Relaxed structures from a DFT study of H2O2 adsorbed on dried amorphous SiO2, with strained, exposed Si and 1.4 free OH per nm²

They can include metastable forms and reference structures, such as a clean host or a free molecule. Learned potentials proposed many of the starting structures, and made any amorphous part.

A slab (H10O60Si29), relaxed in r2SCAN+rVV10 with the first 34 atoms held:
99
Lattice="12.0481 0 0 -0.1842 12.0409 0 0 0 27" pbc="T T F"
H 6.495 8.504 5
H 1.397 2.37 5.221
H 5.891 4.253 5.189
H 11.44 11.547 5.236
O 0.269 11.591 5.618
O 0.771 2.226 5.933
O 8.161 3.645 6.092
H 10.633 4.226 6.212
Si 6.606 3.958 6.436
Si 6.571 8.685 6.449
Si 0.771 0.764 6.654
O 7.192 10.182 6.744
H 2.94 4.14 6.884
Si 9.444 3.98 7.027
O 5.941 2.668 7.147
O 7.549 7.546 7.092
O 5.076 8.57 7.086
O 2.237 0.405 7.21
O 6.488 5.182 7.481
O 9.145 0.083 7.704
O 11.695 0.874 7.784
O 9.067 5.368 7.81
O 3.884 10.753 7.875
O 9.703 2.679 7.951
Si 7.654 6.183 7.968
Si 7.948 10.878 8
Si 3.326 0.06 8.346
Si 10.2 1.178 8.301
Si 4.285 9.267 8.312
O 8.806 9.659 8.647
O 2.967 8.441 8.835
O 6.863 11.426 9.101
O 5.329 9.28 9.562
O 2.308 11.819 9.685
Si 2.939 4.278 8.357
O 3.01 5.875 8.51
Si 5.335 2.517 8.643
O 4.485 1.144 8.652
O 4.304 3.697 8.998
O 1.708 3.618 9.216
O 7.376 6.43 9.538
Si 2.863 7.033 9.596
O 6.55 2.685 9.701
O 10.402 1.062 9.877
O 1.424 6.808 10.31
Si 9.165 9.537 10.255
O 9.111 3.221 10.648
O 4.135 7.08 10.619
O 9.05 8.005 10.748
O 10.59 10.147 10.706
Si 7.075 11.594 10.68
Si 1.33 3.288 10.777
O 8.013 0.954 10.931
Si 7.646 2.537 10.87
O 11.772 3.09 10.926
Si 5.056 8.395 10.935
Si 10.395 2.248 10.975
Si 7.766 7.044 10.975
O 8.028 10.356 11.06
Si 2.05 0.276 11.175
O 2.091 1.917 11.242
O 6.472 7.875 11.527
O 0.34 11.887 11.527
O 1.751 4.6 11.681
O 5.789 11.738 11.653
Si 1.228 6.154 11.785
O 4.264 9.311 11.99
Si 11.38 10.71 12.016
O 8.139 5.92 12.069
O 7.103 2.973 12.311
O 2.86 11.613 12.258
O 10.155 1.49 12.365
O 11.769 6.145 12.387
O 0.28 9.495 12.526
O 1.996 7.264 12.722
Si 3.623 10.386 13.015
O 10.305 11.235 13.169
Si 9.33 0.387 13.279
O 7.732 11.522 13.318
Si 6.124 11.935 13.273
Si 1.256 8.556 13.425
Si 8.498 5.566 13.611
O 6.299 1.369 13.943
Si 7.604 2.603 13.854
O 2.497 9.541 13.892
O 4.884 11.023 13.882
O 8.633 3.998 13.953
Si 11.426 6.43 13.975
O 9.799 6.433 14.062
O 8.79 1.539 14.342
H 6.659 6.739 14.351
O 0.172 7.804 14.42
O 7.19 5.965 14.557
H 5.234 2.314 14.862
O -0.03 5.266 14.932
H 11.52 4.446 14.988
H 6.667 4.495 14.999
O 6.647 3.489 15.126
O 5.25 3.163 15.376

A slab (H10O60Si29), relaxed in r2SCAN+rVV10 with the first 34 atoms held:
99
Lattice="12.0481 0 0 -0.1842 12.0409 0 0 0 27" pbc="T T F"
H 6.495 8.504 5
H 1.397 2.37 5.221
H 5.891 4.253 5.189
H 11.44 11.547 5.236
O 0.269 11.591 5.618
O 0.771 2.226 5.933
O 8.161 3.645 6.092
H 10.633 4.226 6.212
Si 6.606 3.958 6.436
Si 6.571 8.685 6.449
Si 0.771 0.764 6.654
O 7.192 10.182 6.744
H 2.94 4.14 6.884
Si 9.444 3.98 7.027
O 5.941 2.668 7.147
O 7.549 7.546 7.092
O 5.076 8.57 7.086
O 2.237 0.405 7.21
O 6.488 5.182 7.481
O 9.145 0.083 7.704
O 11.695 0.874 7.784
O 9.067 5.368 7.81
O 3.884 10.753 7.875
O 9.703 2.679 7.951
Si 7.654 6.183 7.968
Si 7.948 10.878 8
Si 3.326 0.06 8.346
Si 10.2 1.178 8.301
Si 4.285 9.267 8.312
O 8.806 9.659 8.647
O 2.967 8.441 8.835
O 6.863 11.426 9.101
O 5.329 9.28 9.562
O 2.308 11.819 9.685
Si 2.991 4.28 8.364
O 3.063 5.874 8.537
Si 5.354 2.496 8.629
O 4.486 1.14 8.656
O 4.356 3.693 9.015
O 1.765 3.611 9.216
O 7.38 6.416 9.545
O 6.666 2.607 9.562
Si 2.869 7.039 9.609
O 10.412 1.046 9.879
Si 9.159 9.516 10.248
O 1.419 6.8 10.3
O 10.631 10.078 10.582
O 9.193 3.201 10.684
O 4.111 7.118 10.662
Si 7.108 11.614 10.688
Si 7.714 2.537 10.766
Si 1.372 3.285 10.77
O 9.025 7.994 10.773
O 11.82 3.088 10.875
O 8.074 0.964 10.97
Si 10.473 2.212 10.999
Si 7.735 7.03 10.996
Si 5.05 8.424 10.954
O 8.064 10.381 11.082
Si 2.044 0.272 11.169
O 2.109 1.91 11.252
O 6.468 7.91 11.517
O 0.334 11.864 11.48
O 1.77 4.598 11.681
O 5.836 11.803 11.678
Si 1.206 6.138 11.768
Si 11.36 10.674 11.908
O 4.293 9.365 12.018
O 7.006 3.114 12.073
O 8.05 5.917 12.122
O 11.735 6.1 12.347
O 2.838 11.624 12.269
O 10.368 1.464 12.41
O 0.268 9.481 12.473
O 1.959 7.237 12.732
Si 3.615 10.418 13.038
O 10.211 11.149 12.977
Si 6.285 0.035 13.302
Si 9.39 0.475 13.343
Si 1.21 8.542 13.398
O 7.715 11.696 13.475
Si 7.36 2.748 13.612
Si 8.201 5.736 13.74
O 6.174 1.587 13.877
Si 11.368 6.341 13.935
O 2.461 9.537 13.874
O 4.86 11.137 13.891
O 8.698 1.929 13.99
O 9.761 6.139 14.085
O 7.662 4.248 14.223
O 0.074 7.777 14.355
H 7.397 7.681 14.492
O 7.232 6.739 14.562
H 11.148 0.021 14.873
O -0.054 5.179 14.883
O 10.235 0.318 15.016
H 0.823 5.327 15.242
H 9.781 2.095 15.321
O 10.38 1.505 15.846

A slab (H10O60Si29), relaxed in r2SCAN+rVV10 with the first 34 atoms held:
99
Lattice="12.0481 0 0 -0.1842 12.0409 0 0 0 27" pbc="T T F"
H 6.495 8.504 5
H 1.397 2.37 5.221
H 5.891 4.253 5.189
H 11.44 11.547 5.236
O 0.269 11.591 5.618
O 0.771 2.226 5.933
O 8.161 3.645 6.092
H 10.633 4.226 6.212
Si 6.606 3.958 6.436
Si 6.571 8.685 6.449
Si 0.771 0.764 6.654
O 7.192 10.182 6.744
H 2.94 4.14 6.884
Si 9.444 3.98 7.027
O 5.941 2.668 7.147
O 7.549 7.546 7.092
O 5.076 8.57 7.086
O 2.237 0.405 7.21
O 6.488 5.182 7.481
O 9.145 0.083 7.704
O 11.695 0.874 7.784
O 9.067 5.368 7.81
O 3.884 10.753 7.875
O 9.703 2.679 7.951
Si 7.654 6.183 7.968
Si 7.948 10.878 8
Si 3.326 0.06 8.346
Si 10.2 1.178 8.301
Si 4.285 9.267 8.312
O 8.806 9.659 8.647
O 2.967 8.441 8.835
O 6.863 11.426 9.101
O 5.329 9.28 9.562
O 2.308 11.819 9.685
Si 2.99 4.281 8.364
O 3.069 5.875 8.536
Si 5.354 2.496 8.631
O 4.487 1.139 8.655
O 4.354 3.691 9.015
O 1.762 3.615 9.216
O 7.38 6.419 9.545
O 6.664 2.607 9.569
Si 2.869 7.039 9.609
O 10.411 1.042 9.878
Si 9.157 9.517 10.248
O 1.42 6.795 10.297
O 10.628 10.086 10.58
O 9.195 3.197 10.686
O 4.111 7.119 10.662
Si 7.105 11.613 10.687
Si 7.715 2.533 10.771
Si 1.373 3.288 10.771
O 9.025 7.997 10.775
O 11.821 3.08 10.884
O 8.075 0.959 10.972
Si 10.473 2.206 11
Si 7.734 7.032 10.996
Si 5.048 8.426 10.956
O 8.059 10.379 11.083
Si 2.045 0.278 11.167
O 2.116 1.915 11.248
O 6.468 7.912 11.521
O 0.329 11.88 11.465
O 1.763 4.6 11.683
O 5.83 11.808 11.674
Si 1.201 6.141 11.77
Si 11.367 10.686 11.897
O 4.293 9.367 12.02
O 7.019 3.103 12.087
O 8.05 5.917 12.119
O 11.723 6.106 12.333
O 2.832 11.623 12.267
O 10.362 1.451 12.409
O 0.267 9.501 12.476
O 1.944 7.25 12.725
Si 3.606 10.417 13.04
O 10.206 11.143 12.976
Si 6.275 0.035 13.298
Si 9.379 0.481 13.346
Si 1.202 8.548 13.401
O 7.705 11.683 13.472
Si 7.378 2.738 13.628
Si 8.195 5.731 13.738
O 6.18 1.581 13.889
Si 11.367 6.351 13.924
O 2.457 9.537 13.874
O 4.854 11.138 13.89
O 8.707 1.913 14.016
O 9.758 6.126 14.088
O 7.671 4.243 14.228
O 0.037 7.798 14.335
H 7.284 7.673 14.374
O 7.22 6.733 14.552
H 10.367 10.623 14.639
H 11.745 4.395 14.927
O 0.078 5.273 14.871
O 10.073 0.316 15.092
O 10.262 11.023 15.54
H 9.381 0.581 15.72

A slab (H10O60Si29), relaxed in r2SCAN+rVV10 with the first 34 atoms held:
99
Lattice="12.0481 0 0 -0.1842 12.0409 0 0 0 27" pbc="T T F"
H 6.495 8.504 5
H 1.397 2.37 5.221
H 5.891 4.253 5.189
H 11.44 11.547 5.236
O 0.269 11.591 5.618
O 0.771 2.226 5.933
O 8.161 3.645 6.092
H 10.633 4.226 6.212
Si 6.606 3.958 6.436
Si 6.571 8.685 6.449
Si 0.771 0.764 6.654
O 7.192 10.182 6.744
H 2.94 4.14 6.884
Si 9.444 3.98 7.027
O 5.941 2.668 7.147
O 7.549 7.546 7.092
O 5.076 8.57 7.086
O 2.237 0.405 7.21
O 6.488 5.182 7.481
O 9.145 0.083 7.704
O 11.695 0.874 7.784
O 9.067 5.368 7.81
O 3.884 10.753 7.875
O 9.703 2.679 7.951
Si 7.654 6.183 7.968
Si 7.948 10.878 8
Si 3.326 0.06 8.346
Si 10.2 1.178 8.301
Si 4.285 9.267 8.312
O 8.806 9.659 8.647
O 2.967 8.441 8.835
O 6.863 11.426 9.101
O 5.329 9.28 9.562
O 2.308 11.819 9.685
Si 2.993 4.282 8.363
O 3.071 5.875 8.532
Si 5.353 2.495 8.629
O 4.486 1.139 8.655
O 4.356 3.692 9.016
O 1.765 3.614 9.213
O 7.382 6.416 9.546
O 6.667 2.603 9.56
Si 2.869 7.038 9.607
O 10.411 1.047 9.88
Si 9.159 9.517 10.248
O 1.42 6.789 10.292
O 10.63 10.082 10.581
O 9.193 3.204 10.679
O 4.111 7.117 10.661
Si 7.107 11.614 10.687
Si 7.715 2.537 10.763
Si 1.376 3.288 10.768
O 9.025 7.997 10.774
O 11.822 3.09 10.878
O 8.075 0.964 10.974
Si 10.474 2.217 10.996
Si 7.735 7.033 10.996
Si 5.048 8.425 10.955
O 8.063 10.383 11.083
Si 2.043 0.275 11.168
O 2.111 1.912 11.249
O 6.468 7.911 11.518
O 0.329 11.877 11.475
O 1.772 4.598 11.682
O 5.833 11.806 11.674
Si 1.207 6.138 11.768
Si 11.359 10.681 11.905
O 4.291 9.367 12.018
O 7.008 3.118 12.07
O 8.053 5.921 12.124
O 11.732 6.095 12.335
O 2.833 11.624 12.269
O 10.361 1.483 12.417
O 0.268 9.498 12.477
O 1.951 7.252 12.716
Si 3.608 10.416 13.039
O 10.206 11.163 12.969
Si 6.277 0.037 13.298
Si 9.383 0.478 13.336
Si 1.203 8.544 13.398
O 7.709 11.701 13.472
Si 7.347 2.752 13.61
Si 8.202 5.736 13.741
O 6.164 1.59 13.871
Si 11.381 6.34 13.927
O 2.456 9.539 13.875
O 4.855 11.139 13.888
O 8.685 1.932 13.997
O 9.772 6.103 14.092
O 7.656 4.249 14.224
O 0.052 7.783 14.337
H 7.399 7.686 14.489
O 7.245 6.743 14.568
H 11.147 0.045 14.885
H 11.78 4.38 14.935
O 0.097 5.264 14.874
O 10.225 0.32 15.016
H 9.654 2.047 15.352
O 10.325 1.508 15.853

A slab (H10O60Si29), relaxed in r2SCAN+rVV10 with the first 34 atoms held:
99
Lattice="12.0481 0 0 -0.1842 12.0409 0 0 0 27" pbc="T T F"
H 6.495 8.504 5
H 1.397 2.37 5.221
H 5.891 4.253 5.189
H 11.44 11.547 5.236
O 0.269 11.591 5.618
O 0.771 2.226 5.933
O 8.161 3.645 6.092
H 10.633 4.226 6.212
Si 6.606 3.958 6.436
Si 6.571 8.685 6.449
Si 0.771 0.764 6.654
O 7.192 10.182 6.744
H 2.94 4.14 6.884
Si 9.444 3.98 7.027
O 5.941 2.668 7.147
O 7.549 7.546 7.092
O 5.076 8.57 7.086
O 2.237 0.405 7.21
O 6.488 5.182 7.481
O 9.145 0.083 7.704
O 11.695 0.874 7.784
O 9.067 5.368 7.81
O 3.884 10.753 7.875
O 9.703 2.679 7.951
Si 7.654 6.183 7.968
Si 7.948 10.878 8
Si 3.326 0.06 8.346
Si 10.2 1.178 8.301
Si 4.285 9.267 8.312
O 8.806 9.659 8.647
O 2.967 8.441 8.835
O 6.863 11.426 9.101
O 5.329 9.28 9.562
O 2.308 11.819 9.685
Si 3.07 4.285 8.359
O 3.145 5.878 8.519
O 4.477 1.135 8.64
Si 5.38 2.455 8.632
O 4.435 3.692 9.029
O 1.844 3.619 9.198
O 7.357 6.401 9.543
O 6.697 2.357 9.574
Si 2.87 7.029 9.592
O 10.38 1.063 9.878
O 1.399 6.758 10.221
Si 9.114 9.476 10.253
O 9.139 3.205 10.588
O 10.555 10.097 10.604
O 11.813 3.186 10.711
Si 1.381 3.32 10.732
O 4.085 7.114 10.672
Si 7.048 11.562 10.705
Si 7.717 2.481 10.793
O 9 7.953 10.754
Si 10.489 2.31 10.916
Si 7.702 6.999 11.01
Si 5.025 8.42 10.958
Si 1.987 0.284 11.148
O 7.97 10.304 11.078
O 8.153 0.872 11.192
O 2.052 1.922 11.237
O 0.262 11.901 11.411
O 6.44 7.896 11.517
O 5.739 11.861 11.605
O 1.745 4.621 11.665
Si 1.142 6.152 11.712
Si 11.258 10.77 11.908
O 4.239 9.372 11.992
O 6.97 3.064 12.059
O 8 5.868 12.118
O 10.36 1.648 12.35
O 11.662 6.084 12.259
O 2.742 11.611 12.257
O 1.827 7.318 12.638
O 0.105 9.603 12.59
Si 9.155 0.583 12.919
O 10.044 11.342 12.866
Si 3.514 10.396 13.016
Si 6.159 0.026 13.268
Si 1.079 8.573 13.384
O 7.57 11.633 13.384
Si 7.295 2.699 13.621
H 8.25 9.888 13.625
Si 8.143 5.68 13.749
O 8.538 8.971 13.816
O 2.366 9.524 13.847
O 6.078 1.57 13.86
O 8.622 1.819 13.901
Si 11.317 6.275 13.866
O 4.754 11.13 13.851
O 9.734 5.989 14.062
O 7.602 4.181 14.22
O -0.071 7.757 14.287
H 7.479 7.629 14.468
O 7.215 6.696 14.569
H 10.215 8.922 14.693
O 0.113 5.225 14.764
H 11.787 4.353 14.905
O 9.332 9.17 15.015
